Relaxed structures: I4/m Ti5Se4(100) on Imma Zn2SnO4(010) [spinel (110)]

3 cells of Ti5Se4(100) on 2 of Zn2SnO4(010), with [001] along [10-1]; the film is strained by +2.6% and +0.1% in the plane and −1.3% along its normal. The learned potential PET-MAD placed the film on the substrate, for up to three pairs of terminations. DFT then relaxed up to 6 Å on each side of the interface, with the rest of the substrate held and the rest of the film rigid, and the same atoms of each slab alone.

The interface (128 O, 36 Se, 32 Sn, 45 Ti and 64 Zn atoms), relaxed in r2SCAN+rVV10:
305
Lattice="5.9844 8.6596 0 -5.9844 8.6596 0 0 0 53.76" pbc="T T F"
O -1.537 4.571 6.915
O 1.538 4.571 6.917
O -4.531 8.418 6.915
O -1.456 8.416 6.917
O 1.453 8.418 6.915
O 4.529 8.416 6.917
O -1.537 13.231 6.915
O 1.538 13.231 6.917
Zn -4.488 6.496 7.154
Zn -1.495 6.494 7.152
Zn 1.496 6.496 7.154
Zn -1.495 15.153 7.152
Zn 0.001 3.574 7.347
Zn -2.993 9.413 7.346
Zn 2.992 9.413 7.346
Zn 0.001 12.234 7.347
Sn 0 0.033 8.307
Sn 0 8.693 8.307
Sn -2.99 12.953 8.307
Sn 2.994 12.953 8.307
O -0.001 2.065 8.493
O -2.991 6.356 8.465
O 2.993 6.356 8.465
O 0.001 6.633 8.466
O -0.001 10.725 8.493
O -2.993 10.922 8.493
O 2.991 10.922 8.493
O 0.001 15.292 8.466
Zn -1.496 2.165 10.007
Zn 1.496 2.165 10.007
O -1.6 4.269 9.954
O 1.601 4.268 9.953
Zn 0 5.482 10.041
Zn -2.992 7.506 10.04
Zn 2.993 7.506 10.04
O -4.593 8.72 9.954
O -1.391 8.72 9.953
O 1.391 8.72 9.954
O 4.593 8.72 9.953
Zn -1.496 10.824 10.007
Zn 1.496 10.824 10.007
O -1.6 12.928 9.954
O 1.6 12.928 9.953
Zn 0 14.142 10.041
O -0.002 2.042 11.433
O -0.002 10.702 11.433
O -2.993 10.947 11.434
O 2.991 10.947 11.434
Sn 0 0 11.513
Sn -2.992 4.33 11.513
Sn 2.992 4.33 11.513
Sn 0 8.66 11.513
O -2.992 6.368 11.618
O 2.992 6.368 11.618
O 0 6.622 11.618
O 0 15.281 11.618
Zn 0 3.108 13.072
O -1.593 4.335 13.072
O 1.593 4.335 13.072
Zn -4.488 6.495 13.072
Zn -1.496 6.495 13.072
Zn 1.496 6.495 13.072
Zn 4.488 6.495 13.072
O -4.585 8.654 13.072
O -1.399 8.654 13.072
O 1.399 8.654 13.072
O 4.585 8.654 13.072
Zn -2.992 9.882 13.072
Zn 2.992 9.882 13.072
Zn 0 11.768 13.072
O -1.593 12.995 13.072
O 1.593 12.995 13.072
O -2.992 6.368 14.525
O 2.992 6.368 14.525
O 0 6.622 14.525
O 0 15.281 14.525
Sn 0 0 14.631
Sn -2.992 4.33 14.631
Sn 2.992 4.33 14.631
Sn 0 8.66 14.631
O 0 2.038 14.736
O 0 10.698 14.736
O -2.992 10.951 14.736
O 2.992 10.951 14.736
Zn -1.496 2.165 16.19
Zn 1.496 2.165 16.19
O -1.593 4.324 16.19
O 1.593 4.324 16.19
Zn 0 5.552 16.19
Zn -2.992 7.438 16.19
Zn 2.992 7.438 16.19
O -4.585 8.665 16.19
O -1.399 8.665 16.19
O 1.399 8.665 16.19
O 4.585 8.665 16.19
Zn -1.496 10.825 16.19
Zn 1.496 10.825 16.19
O -1.593 12.984 16.19
O 1.593 12.984 16.19
Zn 0 14.211 16.19
O 0 2.038 17.643
O 0 10.698 17.643
O -2.992 10.951 17.643
O 2.992 10.951 17.643
Sn 0 0 17.749
Sn -2.992 4.33 17.749
Sn 2.992 4.33 17.749
Sn 0 8.66 17.749
O -2.992 6.368 17.854
O 2.992 6.368 17.854
O 0 6.622 17.854
O 0 15.281 17.854
Zn 0 3.108 19.308
O -1.593 4.335 19.308
O 1.593 4.335 19.308
Zn -4.488 6.495 19.308
Zn -1.496 6.495 19.308
Zn 1.496 6.495 19.308
Zn 4.488 6.495 19.308
O -4.585 8.654 19.308
O -1.399 8.654 19.308
O 1.399 8.654 19.308
O 4.585 8.654 19.308
Zn -2.992 9.882 19.308
Zn 2.992 9.882 19.308
Zn 0 11.768 19.308
O -1.593 12.995 19.308
O 1.593 12.995 19.308
O -2.992 6.368 20.761
O 2.992 6.368 20.761
O 0 6.622 20.761
O 0 15.281 20.761
Sn 0 0 20.867
Sn -2.992 4.33 20.867
Sn 2.992 4.33 20.867
Sn 0 8.66 20.867
O 0 2.038 20.972
O 0 10.698 20.972
O -2.992 10.951 20.972
O 2.992 10.951 20.972
Zn -1.496 2.165 22.426
Zn 1.496 2.165 22.426
O -1.593 4.324 22.426
O 1.593 4.324 22.426
Zn 0 5.552 22.426
Zn -2.992 7.438 22.426
Zn 2.992 7.438 22.426
O -4.585 8.665 22.426
O -1.399 8.665 22.426
O 1.399 8.665 22.426
O 4.585 8.665 22.426
Zn -1.496 10.825 22.426
Zn 1.496 10.825 22.426
O -1.593 12.984 22.426
O 1.593 12.984 22.426
Zn 0 14.211 22.426
O 0 2.038 23.879
O 0 10.698 23.879
O -2.992 10.951 23.879
O 2.992 10.951 23.879
Sn 0 0 23.985
Sn -2.992 4.33 23.985
Sn 2.992 4.33 23.985
Sn 0 8.66 23.985
O -2.992 6.368 24.09
O 2.992 6.368 24.09
O 0 6.622 24.09
O 0 15.281 24.09
Zn -3.015 9.797 25.447
Zn -1.475 6.508 25.513
Zn 1.505 6.469 25.524
O 4.567 8.624 25.52
O 1.428 8.687 25.522
Zn 3.015 9.882 25.501
Zn 0.003 11.811 25.511
O -1.608 12.988 25.543
Zn -1.506 15.114 25.541
Zn 1.463 15.129 25.507
Zn -0.01 3.097 25.558
O 1.587 4.308 25.551
O -1.585 4.353 25.564
O -4.646 8.631 25.587
O -1.369 8.667 25.551
O 1.614 13.005 25.554
O -3.016 6.441 26.887
O 0.038 6.673 26.914
O 2.987 6.298 26.985
O -0.006 15.179 27
Sn 0.085 8.703 27.095
O -3.025 10.876 27.059
O 2.988 11.042 27.112
Sn -2.996 12.932 27.131
Sn -2.957 4.428 27.164
Sn 5.878 8.532 27.153
O -0.101 10.758 27.2
O -0.048 1.973 27.259
Zn -2.903 7.627 28.37
Zn 4.354 10.539 28.429
Zn 0.196 5.468 28.51
Zn -1.625 10.641 28.508
Zn -4.436 10.685 28.508
Zn 1.474 11.008 28.5
Zn 2.825 7.526 28.558
O 4.44 8.577 28.562
Zn -0.073 14.017 28.629
O 1.605 4.07 28.685
O -1.607 4.734 28.702
O -1.249 8.576 28.68
O -4.682 8.671 28.685
O 1.4 9.088 28.653
O -1.647 12.819 28.709
O 1.627 12.944 28.692
O 1.334 6.675 29.509
O -2.984 10.665 29.91
O 3.54 11.028 30.029
O -3.413 6.854 30.087
Sn 0.16 8.145 30.279
O -0.403 14.948 30.314
Sn -2.994 12.614 30.392
Sn -2.709 5.011 30.451
Sn -5.152 7.74 30.455
O -1.016 6.221 31.128
O 1.444 10.502 31.582
Ti 3.092 11.14 31.686
O -4.88 8.798 32.086
Se -0.051 3.363 32.2
Se 4.058 8.909 32.203
Se 1.963 6.475 32.322
Ti -0.461 5.918 32.818
Ti 1.429 8.989 32.79
Ti 0.247 1.129 33.359
Ti 2.015 4.238 33.558
Ti 3.933 6.949 33.756
Se -0.577 8.124 34.215
Se -2.465 5.238 34.258
Se 1.45 10.985 34.411
Ti 3.558 9.482 34.737
Ti -0.422 3.723 34.787
Ti 1.573 6.63 34.876
Se -4.223 10.853 35.228
Se -2.254 13.666 35.346
Se -0.219 16.63 35.278
Ti 3.081 12.033 36.019
Ti -0.913 6.266 36.096
Ti 1.028 9.089 36.081
Ti -0.34 1.53 36.596
Ti 1.631 4.366 36.679
Ti 3.662 7.261 36.661
Se -2.907 7.693 36.953
Se -0.922 10.564 36.96
Se 1.076 13.477 36.954
Se -0.847 4.013 37.415
Se 3.157 9.796 37.38
Se 1.178 6.888 37.483
Ti -3.408 10.202 37.658
Ti -1.396 13.06 37.698
Ti 0.597 15.967 37.67
Ti -2.829 5.481 38.325
Ti -0.834 8.367 38.325
Ti 1.161 11.254 38.325
Se 0.468 0.875 38.997
Se 2.462 3.761 38.997
Se 4.457 6.647 38.997
Ti -3.371 8.015 39.559
Ti -1.376 10.901 39.559
Ti 0.618 13.788 39.559
Se -1.226 6.498 40.123
Se 0.769 9.385 40.123
Se 2.763 12.271 40.123
Ti -3.913 10.554 40.794
Ti -1.918 13.441 40.794
Ti 0.076 16.327 40.794
Ti -3.369 5.858 41.418
Ti -1.375 8.745 41.418
Ti 0.62 11.631 41.418
Se 0.092 3.35 41.673
Se 2.087 6.237 41.673
Se 4.082 9.123 41.673
Se -3.845 8.355 42.174
Se -1.851 11.242 42.174
Se 0.144 14.128 42.174
Ti -0.407 5.857 42.46
Ti 1.588 8.743 42.46
Ti 3.583 11.63 42.46
Ti 0.187 1.142 43.075
Ti 2.181 4.028 43.075
Ti 4.176 6.915 43.075
Se -2.582 5.23 43.777
Se -0.587 8.116 43.777
Se 1.408 11.003 43.777
Ti -0.386 3.689 44.264
Ti 1.608 6.576 44.264
Ti 3.603 9.462 44.264
Se -4.222 10.849 44.906
Se -2.227 13.735 44.906
Se -0.233 16.622 44.906
Ti -0.781 6.11 45.4
Ti 1.214 8.996 45.4
Ti 3.209 11.883 45.4
Ti -0.495 1.631 46.005
Ti 1.5 4.517 46.005
Ti 3.494 7.404 46.005
Se -0.847 4.015 46.93
Se 1.147 6.901 46.93
Se 3.142 9.788 46.93

The strained slab of I4/m Ti5Se4(100) alone (36 Se and 45 Ti atoms), relaxed in r2SCAN+rVV10:
81
Lattice="5.9844 8.6596 0 -5.9844 8.6596 0 0 0 28" pbc="T T F"
Se 0.069 3.353 6.62
Se 2.064 6.24 6.62
Se 4.059 9.127 6.62
Ti -0.292 5.744 7.52
Ti 1.703 8.63 7.52
Ti 3.697 11.517 7.52
Ti -0.002 1.262 8.15
Ti 1.992 4.148 8.15
Ti 3.987 7.035 8.15
Se -2.546 5.18 8.634
Se -0.551 8.066 8.634
Se 1.444 10.953 8.634
Ti -0.397 3.678 9.267
Ti 1.598 6.565 9.267
Ti 3.593 9.451 9.267
Se -4.188 10.801 9.771
Se -2.193 13.687 9.771
Se -0.198 16.574 9.771
Ti -1.005 6.253 10.471
Ti 0.99 9.139 10.471
Ti 2.985 12.026 10.471
Ti -0.376 1.514 11.076
Ti 1.619 4.401 11.076
Ti 3.613 7.287 11.076
Se -2.938 7.687 11.396
Se -0.943 10.573 11.396
Se 1.052 13.46 11.396
Se -0.89 4.03 11.847
Se 1.105 6.917 11.847
Se 3.1 9.803 11.847
Ti -3.406 10.175 12.142
Ti -1.412 13.061 12.142
Ti 0.583 15.948 12.142
Ti -2.857 5.481 12.765
Ti -0.863 8.368 12.765
Ti 1.132 11.254 12.765
Se 0.439 0.875 13.437
Se 2.434 3.761 13.437
Se 4.428 6.648 13.437
Ti -3.4 8.015 13.999
Ti -1.405 10.902 13.999
Ti 0.59 13.788 13.999
Se -1.255 6.499 14.563
Se 0.74 9.385 14.563
Se 2.735 12.272 14.563
Ti -3.942 10.555 15.234
Ti -1.947 13.441 15.234
Ti 0.048 16.328 15.234
Ti -3.398 5.859 15.858
Ti -1.403 8.745 15.858
Ti 0.591 11.632 15.858
Se 0.063 3.351 16.113
Se 2.058 6.237 16.113
Se 4.053 9.124 16.113
Se -3.874 8.356 16.614
Se -1.879 11.242 16.614
Se 0.115 14.129 16.614
Ti -0.435 5.857 16.9
Ti 1.559 8.744 16.9
Ti 3.554 11.63 16.9
Ti 0.158 1.142 17.515
Ti 2.153 4.029 17.515
Ti 4.147 6.915 17.515
Se -2.61 5.23 18.217
Se -0.616 8.117 18.217
Se 1.379 11.003 18.217
Ti -0.415 3.69 18.704
Ti 1.58 6.576 18.704
Ti 3.574 9.463 18.704
Se -4.251 10.849 19.346
Se -2.256 13.736 19.346
Se -0.262 16.622 19.346
Ti -0.81 6.11 19.84
Ti 1.185 8.997 19.84
Ti 3.18 11.883 19.84
Ti -0.524 1.631 20.444
Ti 1.471 4.518 20.444
Ti 3.466 7.404 20.444
Se -0.876 4.015 21.37
Se 1.119 6.902 21.37
Se 3.114 9.788 21.37

The interface (128 O, 36 Se, 32 Sn, 45 Ti and 64 Zn atoms), relaxed in r2SCAN+rVV10:
305
Lattice="5.9844 8.6596 0 -5.9844 8.6596 0 0 0 53.76" pbc="T T F"
O 0.005 2.157 6.918
O -2.989 10.832 6.913
O 0.005 10.817 6.918
O 2.995 10.832 6.913
O -2.99 6.004 7.008
O 2.994 6.004 7.008
O 0.005 6.984 7.011
O 0.005 15.643 7.011
Sn 0.003 0.271 7.155
Sn 0.003 8.931 7.155
Sn -2.991 12.718 7.154
Sn 2.993 12.718 7.154
Zn -4.483 6.497 8.394
Zn -1.492 6.492 8.392
Zn 1.501 6.497 8.394
Zn -1.492 15.152 8.392
Zn 0.001 3.07 8.65
O -1.555 4.306 8.63
O 1.557 4.306 8.629
O -4.546 8.683 8.631
O -1.435 8.682 8.628
O 1.439 8.683 8.631
O 4.549 8.682 8.628
Zn -2.99 9.918 8.646
Zn 2.995 9.918 8.646
Zn 0.001 11.73 8.65
O -1.555 12.966 8.63
O 1.557 12.965 8.629
O -2.993 6.412 9.946
O 2.991 6.412 9.946
O -0.001 6.577 9.946
O -0.001 15.237 9.946
Sn -2.991 4.396 10.17
Sn 2.993 4.396 10.17
Sn 0 8.593 10.169
Sn 0 17.253 10.169
O 0 1.984 10.285
O 0 10.644 10.285
O -2.991 11.004 10.282
O 2.993 11.004 10.282
Zn -1.494 2.166 11.701
O -1.589 4.352 11.711
O 1.59 4.351 11.71
Zn 0.001 5.582 11.669
Zn -2.992 7.408 11.67
Zn 2.993 7.408 11.67
O -4.582 8.638 11.71
O -1.402 8.639 11.71
O 1.402 8.638 11.71
O 4.583 8.639 11.71
Zn -4.486 10.823 11.7
Zn -1.494 10.826 11.701
Zn 1.499 10.823 11.7
O -1.589 13.012 11.711
O 1.59 13.01 11.71
Zn 0.001 14.241 11.669
O 0 2.038 13.153
O 0 10.698 13.153
O -2.992 10.951 13.153
O 2.992 10.951 13.153
Sn 0 0 13.258
Sn -2.992 4.33 13.258
Sn 2.992 4.33 13.258
Sn 0 8.66 13.258
O -2.992 6.368 13.364
O 2.992 6.368 13.364
O 0 6.622 13.364
O 0 15.281 13.364
Zn 0 3.108 14.817
O -1.593 4.335 14.817
O 1.593 4.335 14.817
Zn -4.488 6.495 14.817
Zn -1.496 6.495 14.817
Zn 1.496 6.495 14.817
Zn 4.488 6.495 14.817
O -4.585 8.654 14.817
O -1.399 8.654 14.817
O 1.399 8.654 14.817
O 4.585 8.654 14.817
Zn -2.992 9.882 14.817
Zn 2.992 9.882 14.817
Zn 0 11.768 14.817
O -1.593 12.995 14.817
O 1.593 12.995 14.817
O -2.992 6.368 16.271
O 2.992 6.368 16.271
O 0 6.622 16.271
O 0 15.281 16.271
Sn 0 0 16.376
Sn -2.992 4.33 16.376
Sn 2.992 4.33 16.376
Sn 0 8.66 16.376
O 0 2.038 16.482
O 0 10.698 16.482
O -2.992 10.951 16.482
O 2.992 10.951 16.482
Zn -1.496 2.165 17.935
Zn 1.496 2.165 17.935
O -1.593 4.324 17.935
O 1.593 4.324 17.935
Zn 0 5.552 17.935
Zn -2.992 7.438 17.935
Zn 2.992 7.438 17.935
O -4.585 8.665 17.935
O -1.399 8.665 17.935
O 1.399 8.665 17.935
O 4.585 8.665 17.935
Zn -1.496 10.825 17.935
Zn 1.496 10.825 17.935
O -1.593 12.984 17.935
O 1.593 12.984 17.935
Zn 0 14.211 17.935
O 0 2.038 19.389
O 0 10.698 19.389
O -2.992 10.951 19.389
O 2.992 10.951 19.389
Sn 0 0 19.494
Sn -2.992 4.33 19.494
Sn 2.992 4.33 19.494
Sn 0 8.66 19.494
O -2.992 6.368 19.6
O 2.992 6.368 19.6
O 0 6.622 19.6
O 0 15.281 19.6
Zn 0 3.108 21.053
O -1.593 4.335 21.053
O 1.593 4.335 21.053
Zn -4.488 6.495 21.053
Zn -1.496 6.495 21.053
Zn 1.496 6.495 21.053
Zn 4.488 6.495 21.053
O -4.585 8.654 21.053
O -1.399 8.654 21.053
O 1.399 8.654 21.053
O 4.585 8.654 21.053
Zn -2.992 9.882 21.053
Zn 2.992 9.882 21.053
Zn 0 11.768 21.053
O -1.593 12.995 21.053
O 1.593 12.995 21.053
O -2.992 6.368 22.506
O 2.992 6.368 22.506
O 0 6.622 22.506
O 0 15.281 22.506
Sn 0 0 22.612
Sn -2.992 4.33 22.612
Sn 2.992 4.33 22.612
Sn 0 8.66 22.612
O 0 2.038 22.718
O 0 10.698 22.718
O -2.992 10.951 22.718
O 2.992 10.951 22.718
Zn -1.496 2.165 24.171
Zn 1.496 2.165 24.171
O -1.593 4.324 24.171
O 1.593 4.324 24.171
Zn 0 5.552 24.171
Zn -2.992 7.438 24.171
Zn 2.992 7.438 24.171
O -4.585 8.665 24.171
O -1.399 8.665 24.171
O 1.399 8.665 24.171
O 4.585 8.665 24.171
Zn -1.496 10.825 24.171
Zn 1.496 10.825 24.171
O -1.593 12.984 24.171
O 1.593 12.984 24.171
Zn 0 14.211 24.171
O 0.01 2.069 25.613
O -0.002 10.67 25.609
O -2.998 10.936 25.623
O 2.99 10.96 25.61
Sn 0.02 0.037 25.723
Sn -2.989 4.333 25.738
Sn -0.006 8.638 25.739
Sn -2.996 12.971 25.748
O -3.003 6.371 25.828
O 2.96 6.35 25.775
O 0.004 6.595 25.846
O 0.003 15.32 25.802
Zn 4.449 6.56 27.135
Zn 0.051 3.224 27.204
Zn -2.961 9.822 27.229
Zn 2.937 9.856 27.215
Zn 0.024 11.784 27.207
O -1.51 13.051 27.169
Zn 1.465 15.141 27.234
O -1.597 4.375 27.303
Zn -1.496 6.472 27.265
Zn 1.503 6.455 27.264
O -4.613 8.644 27.315
O -1.385 8.566 27.311
O 1.368 8.627 27.294
O 4.564 8.684 27.259
O 1.614 13.006 27.299
O 1.711 4.357 27.429
O 3.009 6.559 28.596
O -3.042 6.357 28.726
O -0.063 15.296 28.689
O -0.035 2.073 28.81
O 0.043 6.512 28.813
O -0.082 10.665 28.843
Sn -2.994 4.34 28.94
Sn 0.048 8.558 28.942
Sn 5.871 8.661 28.854
O 3.03 10.931 28.86
O -2.963 10.963 28.862
Sn -2.613 13.172 28.975
Zn -3.077 7.821 29.908
Zn -0.083 13.818 29.932
Zn 1.496 2.181 30.017
Zn 0.107 5.082 30.066
Zn 3.012 7.812 30.139
Zn 1.459 10.812 30.111
Zn -1.478 2.234 30.212
Zn -1.558 10.627 30.165
O -1.45 8.681 30.277
O -4.704 8.807 30.282
O 1.471 8.913 30.34
O 1.455 12.731 30.265
O -1.538 4.154 30.356
O 4.692 8.982 30.626
O 1.421 3.924 30.944
O 3.179 6.37 31.363
Se -1.305 12.171 32.188
Se 0.667 15.073 32.157
Ti -5.811 8.869 32.275
Se -3.311 9.528 32.383
Ti 2.08 3.39 32.679
Ti 4.051 6.04 32.796
Ti -3.461 7.342 33.711
Ti 0.592 13.047 33.732
Ti -1.379 10.148 33.807
Se 0.026 2.445 33.928
Se 4.097 8.336 34.009
Se 1.99 5.427 34.206
Ti 0.194 15.53 34.746
Ti -3.858 9.746 34.832
Ti -1.843 12.555 34.79
Se -3.623 5.308 35.329
Se -1.646 8.158 35.369
Se 0.395 11.071 35.363
Ti -0.352 0.71 35.921
Ti 1.607 3.534 35.972
Ti 3.645 6.476 35.952
Ti 0.214 13.312 36.649
Ti -3.792 7.536 36.669
Ti -1.765 10.42 36.67
Se -0.327 5.013 36.919
Se 1.681 7.909 36.913
Se 3.67 10.798 36.913
Se -4.271 10.022 37.414
Se -2.282 12.927 37.383
Se -0.284 15.82 37.357
Ti -2.801 4.63 37.675
Ti -0.788 7.507 37.683
Ti 1.209 10.402 37.69
Ti -0.244 2.817 38.301
Ti 1.75 5.704 38.301
Ti 3.745 8.59 38.301
Se -2.933 6.87 38.973
Se -0.938 9.757 38.973
Se 1.057 12.643 38.973
Ti -0.787 5.351 39.535
Ti 1.208 8.238 39.535
Ti 3.203 11.124 39.535
Se -0.637 0.948 40.099
Se 1.358 3.834 40.099
Se 3.353 6.721 40.099
Ti -3.324 5.004 40.77
Ti -1.329 7.891 40.77
Ti 0.666 10.777 40.77
Ti -0.785 3.194 41.394
Ti 1.21 6.081 41.394
Ti 3.204 8.967 41.394
Se -3.308 9.346 41.649
Se -1.313 12.233 41.649
Se 0.682 15.119 41.649
Se -1.261 5.692 42.15
Se 0.734 8.578 42.15
Se 2.728 11.465 42.15
Ti 0.183 0.306 42.436
Ti 2.178 3.193 42.436
Ti 4.172 6.079 42.436
Ti -3.213 7.138 43.051
Ti -1.219 10.024 43.051
Ti 0.776 12.911 43.051
Se 0.003 2.566 43.753
Se 1.997 5.452 43.753
Se 3.992 8.339 43.753
Ti -3.787 9.685 44.24
Ti -1.792 12.572 44.24
Ti 0.203 15.458 44.24
Se -3.633 5.298 44.882
Se -1.638 8.185 44.882
Se 0.357 11.071 44.882
Ti -0.191 0.559 45.377
Ti 1.804 3.446 45.377
Ti 3.798 6.332 45.377
Ti -3.895 7.626 45.981
Ti -1.9 10.513 45.981
Ti 0.094 13.399 45.981
Se -4.247 10.011 46.906
Se -2.253 12.897 46.906
Se -0.258 15.784 46.906
